Relaxed structures from a DFT study of a free-standing (111) film of 5 cation layers cut from monoclinic (P21/c) Hf0.5Zr0.5O2; Hf and Zr in alternate planes, with 1 × (3 O replaced by 2 N) on each face per 49 Å² cell

They can include metastable forms, forms that only their symmetry keeps from distorting, and reference structures, such as a clean host or a free molecule. Many lattices were held, and may come from another functional. Learned potentials proposed many of the starting structures, and made any amorphous part.

A film (10 Hf, 4 N, 34 O and 10 Zr atoms), relaxed in r2SCAN+rVV10:
58
Lattice="7.2949 0 0 -3.1298 6.7151 0 0 0 27.1" pbc="T T F"
O -0.241 0.96 6.991
O 1.709 5.385 6.994
O 3.539 2.021 7.195
Zr 5.197 0.63 7.731
Zr 1.588 1.255 7.812
O -2.001 4.37 7.786
Hf 3.227 4.119 7.97
Hf -0.047 4.653 8.111
N 1.336 3.139 8.344
O -0.003 6.626 8.678
O 3.025 5.904 9.046
O 5.571 1.671 9.463
O 1.087 0.928 9.8
O 3.392 3.392 9.88
N -0.201 4.381 10.134
Zr 1.391 2.95 10.589
Zr 5.313 3.383 10.624
Hf 6.505 0.22 10.768
Hf -0.509 6.437 10.833
O -2.43 5.502 11.235
O 1.469 6.582 11.363
O -0.46 2.163 11.65
O 2.404 1.51 11.876
O 1.921 3.998 12.299
O 4.701 3.24 12.618
O -0.435 5.603 12.81
O 3.432 6.676 13.005
Zr 1.539 5.706 13.364
Zr -2.344 5.227 13.463
Hf 2.809 2.534 13.59
Hf 6.244 2.034 13.696
O 4.314 1.101 14.056
O 0.921 2.172 14.213
O 3.095 4.497 14.485
O -1.364 3.758 14.741
O -1.88 6.244 15.172
O 0.963 5.538 15.425
O 6.323 1.153 15.626
O 2.874 2.292 15.859
Zr 0.989 1.28 16.248
Zr 4.409 0.837 16.274
Hf -0.91 4.828 16.416
Hf 2.501 4.364 16.494
O 0.646 3.389 16.851
O 4.434 4.41 17.068
O 2.577 0.08 17.214
O 2.253 6.093 17.566
O 4.871 1.884 17.952
N 0.505 1.16 18.379
N -0.838 4.605 18.602
O 2.508 3.529 18.843
Zr 0.527 3.093 18.97
Zr 4.602 3.683 19.061
Hf 5.811 0.47 19.247
Hf -1.096 6.526 19.166
O 3.85 0.167 19.937
O 4.272 5.72 19.854
O 6.053 2.416 20.109

A film (10 Hf, 4 N, 34 O and 10 Zr atoms), relaxed in r2SCAN+rVV10:
58
Lattice="7.2949 0 0 -3.1298 6.7151 0 0 0 27.1" pbc="T T F"
O 1.781 5.281 6.984
O -0.204 0.92 7.059
O 3.49 2.11 7.177
Zr 5.155 0.572 7.78
Zr 1.635 1.189 7.833
O -2.003 4.405 7.759
Hf 3.285 4.116 7.949
Hf -0.048 4.673 8.099
O 1.362 3.141 8.377
N -0.005 6.611 8.618
O 3.017 5.895 9.071
O 5.569 1.672 9.465
O 1.066 0.988 9.814
O 3.384 3.372 9.865
N -0.183 4.339 10.119
Zr 1.414 2.958 10.64
Zr 5.321 3.375 10.632
Hf 6.516 0.223 10.778
Hf -0.489 6.435 10.775
O -2.412 5.5 11.209
O 1.478 6.582 11.375
O -0.458 2.169 11.67
O 2.408 1.494 11.89
O 1.935 3.986 12.318
O 4.702 3.24 12.624
O -0.419 5.565 12.798
O 3.449 6.669 13.004
Zr 1.539 5.71 13.37
Zr -2.322 5.229 13.459
Hf 2.824 2.523 13.606
Hf 6.256 2.032 13.708
O 4.327 1.093 14.065
O 0.93 2.172 14.225
O 3.103 4.496 14.491
O -1.363 3.75 14.753
O -1.861 6.242 15.172
O 0.969 5.534 15.432
O 6.335 1.14 15.634
O 2.887 2.287 15.866
Zr 4.421 0.83 16.287
Zr 0.999 1.274 16.256
Hf -0.9 4.823 16.423
Hf 2.512 4.361 16.494
O 0.659 3.385 16.859
O 4.443 4.409 17.077
O 2.586 0.076 17.222
O 2.261 6.085 17.576
O 4.883 1.88 17.96
N 0.515 1.155 18.386
N -0.828 4.601 18.609
O 2.52 3.519 18.862
Zr 0.538 3.089 18.977
Zr 4.611 3.679 19.07
Hf -1.085 6.522 19.175
Hf 5.823 0.464 19.255
O 3.861 0.163 19.944
O 4.283 5.716 19.863
O 6.064 2.411 20.116
